Relaxed surfaces of Sc2NiAs (Amm2)

Miller indices refer to the conventional cell with roughly a = 3.8 Å, b = 3.7 Å, c = 9.9 Å. A slab's termination, or an adsorbate's site, needn't be the most stable one. Unless it was free, the lattice is the bulk crystal's, which may come from another functional.

A (001) slab (2 As, 2 Ni and 4 Sc atoms), relaxed in r2SCAN with the first 4 atoms held:
8
Lattice="3.7052 0 0 0 3.8347 0 0 0 22.7094" pbc="T T F"
Sc 0 1.917 6.2
Ni 1.853 0 6.886
As 1.853 1.917 8.339
Sc 0 0 9.04
Sc 1.853 1.917 11.138
Ni 0 0 11.786
As 0 1.917 13.418
Sc 1.853 0 13.728

A (001) slab (2 As, 2 Ni and 4 Sc atoms), relaxed in r2SCAN with the first 4 atoms held:
8
Lattice="3.7052 0 0 0 3.8347 0 0 0 22.7094" pbc="T T F"
Sc 1.853 0 6.487
As 0 1.917 6.792
Ni 0 0 8.483
Sc 1.853 1.917 9.04
Sc 0 0 11.19
As 1.853 1.917 11.841
Ni 1.853 0 13.313
Sc 0 1.917 13.999

A (001) slab with O added as an adsorbate (4 As, 4 Ni, 1 O and 8 Sc atoms), relaxed in r2SCAN with the first 8 atoms held:
17
Lattice="3.7052 3.8347 0 -3.7052 3.8347 0 0 0 22.7094" pbc="T T F"
Sc -1.853 3.835 6.487
Sc 1.853 3.835 6.487
As 0 1.917 6.792
As 0 5.752 6.792
Ni 0 0 8.483
Ni 0 3.835 8.483
Sc -1.853 1.917 9.04
Sc 1.853 1.917 9.04
Sc -0.004 3.807 11.206
Sc 0.003 7.643 11.209
As -1.854 5.725 11.787
As 1.852 5.746 11.871
Ni 1.841 3.835 13.239
Ni -1.85 3.666 13.34
Sc 0.203 1.787 14.09
Sc -0.205 5.625 14.088
O -1.853 4.838 14.846

A (001) slab with O added as an adsorbate (4 As, 4 Ni, 1 O and 8 Sc atoms), relaxed in r2SCAN with the first 8 atoms held:
17
Lattice="3.7052 3.8347 0 -3.7052 3.8347 0 0 0 22.7094" pbc="T T F"
Sc -1.853 3.835 6.487
Sc 1.853 3.835 6.487
As 0 1.917 6.792
As 0 5.752 6.792
Ni 0 0 8.483
Ni 0 3.835 8.483
Sc -1.853 1.917 9.04
Sc 1.853 1.917 9.04
Sc 0 3.831 11.156
Sc 0 7.666 11.175
As -1.853 5.749 11.866
As 1.853 5.749 11.866
Ni -2.224 3.831 13.26
Ni 2.224 3.831 13.26
Sc 0 2.22 14.052
Sc 0 5.439 14.053
O 0 3.829 15.069
